Relaxed structures: amorphous W58Co42

A learned potential made each cell by melting and quenching, and DFT then relaxed it at 0 K.

A cell of the glass, with its volume free (42 Co and 58 W atoms), relaxed in r2SCAN:
100
Lattice="11.1466 0 0 0 11.1466 0 0 0 11.1466" pbc="T T T"
W 1.418 5.109 0.025
W 6.546 6.858 0.107
Co 4.177 8.12 0.139
W 2.062 9.741 0.101
W 7.42 2.551 0.176
W 4.812 10.445 0.4
W 7.51 10.567 0.495
Co 1.16 0.886 0.666
W 10.189 10.131 0.77
W 3.087 2.825 0.918
Co 5.377 1.597 1.013
Co 0.441 3.189 1.237
Co 8.88 7.886 1.231
W 5.453 4.244 1.453
W 8.003 5.071 1.506
Co 6.201 8.778 1.516
W 10.727 5.915 1.645
Co 3.294 0.464 1.825
W 2.023 7.471 1.763
Co 9.303 3.081 2.05
Co 8.124 1.006 2.089
Co 4.849 6.691 2.25
W 2.612 4.924 2.461
W 3.864 9.127 2.623
W 1.321 10.281 2.616
Co 7.347 7.08 2.698
W 10.382 0.846 2.883
W 6.877 2.826 3.035
W 8.15 9.777 2.982
W 5.765 0.002 3.068
W 10.639 8.493 3.059
W 1.666 1.966 3.199
W 4.242 2.369 3.458
W 11.087 4.044 3.518
W 9.419 6.206 3.841
Co 5.955 8.354 3.879
Co 4.649 4.678 4.07
Co 0.997 6.42 4.07
Co 3.182 11.109 4.147
Co 8.706 3.938 4.352
W 6.727 5.61 4.537
W 3.642 6.951 4.476
Co 8.337 1.33 4.648
Co 8.249 8.158 4.832
W 1.906 8.843 4.887
Co 0.946 0.101 4.96
W 2.217 4.255 4.97
W 9.649 10.407 5.056
Co 4.536 9.517 5.204
Co 6.955 10.157 5.242
W 10.907 2.278 5.42
Co 6.468 3.072 5.372
W 5.001 0.816 5.599
Co 2.582 1.786 5.591
W 10.651 7.861 5.702
W 10.75 5.018 6.244
W 6.141 7.61 6.234
W 4.41 3.491 6.437
Co 8.562 6.336 6.372
W 8.507 3.309 6.628
Co 4.23 5.821 6.616
Co 2.868 10.598 6.647
W 1.765 6.488 6.774
Co 0.143 10.106 6.827
Co 3.68 8.219 6.909
W 7.24 0.909 6.968
Co 9.664 0.716 7.233
Co 6.505 5.097 7.176
Co 1.036 1.089 7.277
W 8.534 9.21 7.251
W 1.897 3.475 7.378
W 5.777 9.896 7.571
Co 1.611 8.807 7.819
W 3.763 1.346 8.03
Co 6.144 2.875 8.023
W 10.563 2.754 8.288
W 10.33 7.524 8.327
Co 9.006 4.978 8.361
W 7.514 7.091 8.609
Co 2.985 5.11 8.832
W 4.818 7.002 8.806
W 0.336 5.262 8.868
Co 8.27 2.455 9.016
W 3.692 9.709 9.125
Co 1.708 0.099 9.161
W 8.449 11.091 9.317
W 10.862 10.028 9.379
W 5.903 0.753 9.535
W 2.098 7.4 9.732
W 4.472 3.346 9.766
W 6.954 4.659 9.835
W 1.429 2.668 9.927
Co 6.23 9.079 9.911
Co 8.725 8.727 10.116
Co 3.415 0.984 10.518
Co 9.19 6.353 10.513
W 9.777 3.991 10.672
W 9.973 1.451 11.143
W 4.01 5.723 11.101
Co 11.135 7.792 11.076

A cell of the glass, with its volume free (42 Co and 58 W atoms), relaxed in r2SCAN:
100
Lattice="11.1408 0 0 0 11.1408 0 0 0 11.1408" pbc="T T T"
W 8.763 2.821 0.042
Co 6.485 1.261 0.168
W 1.468 8.457 0.161
W 8.624 11.003 0.234
Co 6.043 6.327 0.294
Co 4.349 0.231 0.501
W 9.816 8.664 0.573
Co 2.143 10.809 0.756
W 1.757 2.619 0.977
W 4.438 8.682 1
W 6.47 3.831 1.051
Co 10.601 3.925 1.221
W 3.705 4.394 1.294
W 8.507 5.696 1.388
Co 11.025 6.726 1.519
W 7.301 8.287 1.455
W 2.725 6.882 1.832
Co 6.3 10.563 1.853
Co 10.081 1.263 2.205
W 4.713 1.861 2.262
W 7.548 1.51 2.395
W 1.256 4.857 2.549
W 5.322 6.349 2.526
Co 2.232 9.174 2.531
W 11.096 9.84 2.486
Co 8.572 10.322 2.743
Co 8.739 3.516 2.807
W 1.797 0.828 2.923
W 4.245 10.469 3.066
W 9.295 7.738 3.272
Co 5.019 4.026 3.432
Co 10.208 5.376 3.452
Co 2.662 3.119 3.567
W 11.049 2.865 3.773
W 7.487 5.543 3.806
Co 3.235 5.48 3.884
W 1.058 7.234 4.02
W 6.396 8.68 3.96
W 3.827 8.023 4.175
Co 6.465 0.354 4.327
Co 8.829 1.651 4.641
W 10.767 0.276 4.692
W 6.609 2.963 4.712
Co 8.773 9.647 4.834
W 4.097 1.384 4.876
W 2.076 10.199 4.862
Co 5.373 5.834 5.115
Co 10.92 8.953 5.05
W 9.061 4.266 5.527
W 1.045 4.671 5.491
Co 10.038 6.575 5.469
Co 4.705 10.137 5.558
W 1.682 1.803 5.686
W 3.788 3.985 5.818
W 7.694 7.275 5.867
Co 3.04 6.428 5.991
W 7.134 10.164 6.371
Co 2.94 8.785 6.57
W 5.18 7.683 6.66
Co 9.446 0.043 6.845
W 10.517 2.467 6.764
W 0.78 7.241 6.759
Co 5.587 1.107 6.897
W 7.856 1.935 6.907
W 6.478 4.373 7.05
Co 9.567 8.573 6.993
W 0.582 9.875 7.232
W 2.978 0.249 7.36
Co 1.782 3.039 7.771
Co 0.041 4.924 7.859
W 8.981 6.186 7.886
W 5.004 9.875 8.042
W 4.216 2.836 8.148
W 2.557 5.386 8.164
Co 6.595 6.367 8.206
Co 7.335 8.681 8.202
Co 0.433 0.895 8.341
Co 8.958 3.734 8.416
Co 7.335 0.088 8.682
W 2.65 7.994 8.77
Co 9.32 1.403 9.064
W 9.576 9.99 9.099
W 11.017 7.65 9.218
W 6.726 2.598 9.307
Co 4.944 0.731 9.366
W 5.245 7.723 9.625
Co 1.155 10.128 9.604
W 0.11 3.086 9.693
W 5.097 4.77 9.725
W 2.462 1.283 9.839
Co 2.69 3.799 10.031
Co 7.532 4.917 10.035
Co 3.488 9.901 10.049
W 8.063 7.491 10.149
W 9.907 5.352 10.309
W 6.244 9.997 10.539
Co 3.54 6.388 10.669
W 1.256 5.626 10.79
Co 4.495 2.544 10.914
W 11.081 0.689 11.067

A cell of the glass, with its volume free (42 Co and 58 W atoms), relaxed in r2SCAN:
100
Lattice="11.1362 0 0 0 11.1362 0 0 0 11.1362" pbc="T T T"
W 3.384 7.564 0.069
W 6.718 9.306 0.213
Co 7.863 7.058 0.443
W 7.054 4.699 0.804
Co 4.404 9.708 0.852
W 0.88 7.314 0.99
W 5.892 0.726 1.14
Co 10.175 1.553 1.247
Co 1.955 9.532 1.332
W 0.233 4.476 1.354
Co 7.766 2.306 1.54
Co 5.3 2.996 1.582
W 4.662 5.567 1.745
W 10.786 10.104 1.72
W 2.936 3.368 1.9
Co 8.969 5.505 1.938
Co 5.442 7.828 1.902
Co 9.919 7.567 1.986
Co 1.095 1.71 2.122
W 8.244 10.8 2.081
W 3.295 0.356 2.164
Co 2.328 5.974 2.416
W 7.752 8.274 2.686
W 9.685 3.341 2.976
W 3.331 8.501 3.127
W 5.749 10.199 3.107
Co 6.645 6.224 3.234
W 6.861 3.798 3.334
Co 11.004 5.888 3.385
Co 0.874 8.122 3.361
Co 1.281 3.952 3.636
Co 4.985 1.654 3.677
Co 7.36 1.262 3.819
Co 9.781 9.164 3.841
W 1.235 10.605 3.773
Co 9.634 0.468 3.921
Co 2.633 1.867 4.117
Co 4.366 6.404 4.098
W 4.081 3.988 4.279
W 8.749 5.546 4.449
Co 5.746 8.222 4.534
W 0.224 1.896 4.558
Co 7.741 10.021 4.668
W 1.988 6.181 4.807
W 3.696 10.655 4.812
Co 8.933 2.627 5.165
Co 7.95 7.684 5.221
W 10.638 7.484 5.397
Co 5.866 0.297 5.527
W 6.508 2.845 5.745
W 10.742 4.545 5.693
W 6.3 5.741 5.688
W 1.77 8.931 6.038
W 10.682 10.412 5.987
Co 1.768 0.622 6.162
W 1.817 3.439 6.196
W 3.996 2.045 6.336
W 8.267 0.511 6.377
W 4.028 7.682 6.417
Co 3.936 5.168 6.53
W 6.278 9.245 6.744
Co 8.4 4.122 6.926
Co 8.789 9.041 6.893
W 10.624 2.02 7.104
W 1.363 6.179 7.278
W 9.24 6.331 7.355
W 3.887 10.63 7.52
Co 6.092 1.103 7.75
W 5.682 3.855 7.961
Co 5.958 6.471 8.004
Co 1.272 10.358 8.116
W 10.904 8.236 8.18
W 1.742 1.583 8.55
W 8.302 2.29 8.457
Co 2.486 8.334 8.505
W 2.726 3.994 8.605
W 10.024 10.772 8.616
W 10.881 4.334 8.732
Co 3.75 6.304 8.847
W 7.347 10.495 8.83
Co 4.284 1.951 8.857
W 7.832 7.875 9.065
W 4.987 8.623 9.111
W 7.769 5.104 9.341
Co 10.477 1.905 9.601
Co 1.237 6.571 9.648
Co 5.277 0.015 10.004
W 2.961 10.303 10.133
W 6.492 2.345 10.305
Co 0.804 8.955 10.288
W 4.84 4.425 10.402
W 9.977 6.293 10.481
Co 5.765 6.785 10.592
W 0.725 0.316 10.803
W 8.562 0.566 10.781
Co 1.075 2.902 10.776
W 9.442 9.064 10.86
W 3.373 1.832 11.015
W 9.252 3.464 10.978
W 2.347 5.013 11.067

A cell of the glass, with its volume free (42 Co and 58 W atoms), relaxed in r2SCAN:
100
Lattice="11.1427 0 0 0 11.1427 0 0 0 11.1427" pbc="T T T"
W 1.877 10.751 0.207
W 6.264 9.465 0.324
W 11.001 6.903 0.445
Co 9.074 1.709 0.472
Co 4.729 2.743 0.49
W 9.087 4.212 0.769
W 5.852 4.85 1
W 8.413 6.64 1.248
W 3.789 8.985 1.188
Co 3.913 6.474 1.341
Co 10.625 11.006 1.268
W 0.331 2.076 1.371
W 9.101 9.068 1.818
Co 5.143 0.497 1.88
W 7.207 2.431 1.86
Co 7.474 11.027 1.852
Co 1.848 6.788 1.989
W 0.865 9.08 2
W 2.96 1.573 2.111
W 0.359 4.781 2.071
Co 2.965 4.111 2.174
W 6.061 7.307 2.171
Co 9.653 3.107 2.903
W 9.308 0.708 3.129
Co 10.776 7.29 3.064
Co 3.075 10.193 3.128
W 5.158 2.953 3.231
W 5.68 9.623 3.189
W 7.285 4.971 3.271
Co 3.673 7.693 3.444
W 1.036 0.218 3.525
Co 4.544 5.513 3.473
Co 1.151 2.904 3.572
Co 9.648 5.365 3.582
W 8.381 7.585 3.938
W 6.627 0.863 4.063
Co 7.957 9.96 4.122
W 1.715 5.654 4.237
W 1.525 8.326 4.698
W 3.967 0.77 4.754
W 8.103 2.888 4.84
W 10.367 9.854 4.806
W 3.327 3.57 4.852
Co 10.429 1.68 4.952
W 6.001 7.252 4.967
W 10.892 4.124 5.308
W 3.955 9.264 5.349
W 5.86 4.513 5.487
W 10.404 6.968 5.599
Co 6.088 10.308 5.804
W 1.474 1.842 5.917
W 8.239 5.604 5.874
W 3.701 6.417 5.897
Co 1.834 10.554 6.098
W 8.444 0.327 6.175
W 6.014 1.803 6.508
W 7.831 8.669 6.507
Co 1.233 6.544 6.885
Co 0.066 8.901 6.896
Co 3.59 2.11 7.011
Co 9.49 2.698 7.024
W 2.018 4.32 7.054
W 10.88 0.393 7.255
Co 5.17 8.483 7.342
Co 4.24 10.955 7.349
Co 4.596 4.17 7.395
W 2.473 8.541 7.48
W 6.141 6.304 7.764
W 10.488 4.882 7.85
W 7.413 3.954 8.041
W 8.731 6.865 8.21
Co 0.669 2.654 8.385
W 9.449 9.684 8.412
W 6.5 10.614 8.358
W 3.507 6.207 8.6
W 2.415 0.771 8.692
W 8.233 1.369 8.87
Co 11.1 7.562 8.901
W 5.356 2.166 8.977
Co 1.082 9.893 8.952
Co 3.007 3.42 9.093
Co 6.898 8.373 9.205
Co 1.226 5.635 9.373
W 4.087 9.274 9.462
Co 9.611 3.214 9.595
Co 5.195 4.551 9.705
W 10.92 0.826 9.993
Co 9.781 5.632 10.024
Co 7.364 5.759 10.091
Co 8.878 7.997 10.427
Co 7.19 3.246 10.49
W 5.186 7.059 10.507
W 2.103 7.888 10.539
W 4.247 0.435 10.683
Co 0.461 3.911 10.691
W 8.6 10.526 10.733
Co 10.894 9.263 10.768
Co 2.2 2.283 10.943
Co 6.643 0.972 10.991
W 3.001 4.915 11.001

A cell of the glass, with its volume free (42 Co and 58 W atoms), relaxed in r2SCAN:
100
Lattice="11.1433 0 0 0 11.1433 0 0 0 11.1433" pbc="T T T"
W 6.369 10.401 0.053
Co 9.948 3.333 0.192
W 0.309 1.342 0.348
W 11.096 7.78 0.494
W 4.485 6.531 0.56
Co 2.437 0.134 0.844
Co 5.866 1.516 0.806
W 8.623 1.083 0.914
Co 5.51 4.012 0.879
W 8.695 9.607 1.073
Co 1.366 3.567 1.222
W 3.581 2.23 1.371
W 8.287 7.108 1.552
W 2.793 8.597 1.57
Co 1.787 6.203 1.737
W 5.891 8.379 1.724
Co 4.521 10.67 1.694
W 0.283 10.215 1.792
Co 8.21 4.121 1.983
W 10.464 5.338 2.033
Co 10.395 2.553 2.344
Co 6.779 0.005 2.445
W 3.591 4.677 2.462
W 6.176 5.637 2.564
Co 1.421 1.417 2.789
W 5.925 2.655 2.965
Co 2.628 10.549 3.131
Co 9.365 11.102 3.155
W 10.166 8.425 3.275
Co 4.173 7.143 3.354
Co 1.441 8.189 3.464
Co 8.403 2.056 3.566
W 1.197 3.89 3.676
Co 8.564 6.225 3.74
W 7.655 9.094 3.678
Co 4.622 0.667 3.777
Co 3.522 2.704 3.885
W 5.055 9.439 4.069
Co 9.763 4.059 4.229
Co 0.482 10.476 4.251
W 7.345 4.146 4.569
Co 4.866 4.656 4.604
W 10.946 6.334 4.61
W 10.822 1.685 4.71
W 2.41 6.107 4.66
W 6.966 0.495 4.835
W 6.344 6.938 4.978
W 2.46 0.957 5.227
W 2.568 9.248 5.311
Co 8.857 7.972 5.462
W 9.377 10.51 5.58
W 5.23 2.324 5.85
W 2.715 3.731 5.991
Co 6.804 9.297 6.067
W 0.064 8.579 6.156
W 0.083 4.429 6.274
W 8.814 5.728 6.296
Co 4.713 10.92 6.263
W 8.679 2.549 6.35
Co 4.304 6.016 6.399
Co 4.51 8.349 6.43
Co 1.006 10.822 6.786
W 6.519 4.792 7.025
W 1.938 6.958 7.143
W 0.143 2.004 7.27
W 7.431 0.361 7.434
Co 6.412 7.258 7.492
W 2.767 1.501 7.77
W 8.561 8.636 7.79
Co 9.993 10.822 7.918
Co 5.173 1.206 8.092
W 4.351 3.814 8.087
W 2.844 9.545 8.131
Co 6.985 2.828 8.315
W 1.671 4.532 8.431
W 5.689 9.591 8.405
W 9.541 4.075 8.62
Co 8.189 6.338 8.615
W 10.69 6.508 8.554
W 4.289 6.789 8.73
W 0.261 8.972 8.794
Co 1.046 0.35 9.229
W 9.297 1.464 9.363
Co 0.35 2.754 9.544
Co 8.2 10.203 9.592
Co 6.752 1.016 9.766
W 6.15 5.18 9.771
W 4.027 0.401 10.11
Co 4.966 2.704 10.09
W 2.079 7.18 10.133
Co 9.254 8.07 10.145
Co 2.44 2.282 10.282
W 6.804 7.82 10.269
W 4.161 9 10.55
Co 10.336 10.454 10.543
Co 1.651 9.672 10.643
W 3.249 4.586 10.665
W 0.447 5.085 10.7
W 7.467 3.155 10.786
W 8.902 5.574 10.75

A cell of the glass, with its volume free (42 Co and 58 W atoms), relaxed in r2SCAN:
100
Lattice="11.1512 0 0 0 11.1512 0 0 0 11.1512" pbc="T T T"
Co 9.917 9.646 0.009
W 4.298 1.872 0.054
Co 4.989 4.522 0.085
W 2.842 5.983 0.214
Co 9.625 7.356 0.238
W 5.4 7.13 0.323
Co 7.043 9.624 0.449
Co 10.712 0.765 0.834
W 0.918 8.345 0.818
W 4.746 10.076 0.802
Co 6.426 0.889 1.116
W 11.123 3.225 1.239
Co 7.102 4.88 1.237
W 2.245 10.628 1.291
W 2.702 3.66 1.41
W 0.499 5.86 1.39
W 8.523 2.607 1.526
Co 3.322 7.981 1.782
W 7.639 7.087 1.855
Co 5.644 3.216 2.109
W 8.601 10.495 2.189
Co 11.082 10.162 2.307
Co 10.03 7.863 2.444
W 9.416 5.178 2.615
W 4.877 5.584 2.666
Co 5.535 8.191 2.653
W 4.275 1.318 2.815
W 1.548 1.534 2.765
Co 6.184 10.394 2.914
Co 2.442 5.946 3.072
W 7.035 1.534 3.458
W 1.454 8.344 3.451
W 3.693 10.04 3.505
Co 9.748 2.793 3.585
W 0.683 4.145 3.613
Co 7.677 8.598 3.719
Co 9.976 0.591 3.817
W 7.306 4.348 4
W 3.086 3.51 4.187
Co 0.045 6.423 4.188
Co 3.888 7.586 4.245
W 9.98 9.2 4.423
Co 8.819 6.673 4.496
W 1.039 10.826 4.587
Co 5.346 2.994 4.848
Co 7.84 10.657 4.783
W 6.29 6.655 4.874
Co 5.459 0.378 4.997
Co 3.964 5.434 5.264
W 5.705 9.146 5.291
W 0.494 2.119 5.5
W 9.73 4.411 5.52
W 3.139 1.107 5.632
W 8.519 1.819 5.575
W 1.999 6.957 5.696
Co 2.878 9.411 5.749
Co 1.227 4.62 6.076
Co 0.544 8.989 6.096
W 8.319 8.486 6.337
W 10.564 6.773 6.61
W 9.863 10.959 6.6
Co 7.341 3.528 6.652
Co 7.957 5.827 6.689
Co 3.362 3.44 6.795
W 5.568 1.74 6.967
W 5.492 5.071 7.048
Co 6.991 10.741 6.969
W 4.164 7.499 7.061
Co 9.915 2.547 7.431
W 4.454 10.267 7.436
W 1.545 11.101 7.517
W 6.521 7.571 7.94
Co 1.95 8.502 8.021
W 1.241 2.671 8.104
W 2.21 5.713 8.194
W 10.635 4.735 8.275
W 10.6 9.023 8.306
W 7.944 1.53 8.363
Co 3.633 1.572 8.435
Co 8.231 4.137 8.661
Co 5.53 3.29 8.848
W 8.976 6.87 8.804
W 8.104 9.763 8.993
W 10.489 0.376 9.166
Co 4.589 6.002 9.224
W 5.907 0.342 9.644
W 3.248 3.781 9.598
Co 5.453 9.02 9.583
W 0.421 6.903 9.739
W 3.219 10.725 9.733
Co 6.793 5.51 9.817
W 9.953 2.708 10.045
Co 1.018 9.853 10.043
W 3.136 8.197 10.171
Co 0.941 4.377 10.335
Co 7.525 7.742 10.478
W 1.566 1.554 10.572
W 7.016 3.012 10.676
W 8.406 0.521 10.883
W 9.284 5.017 10.948
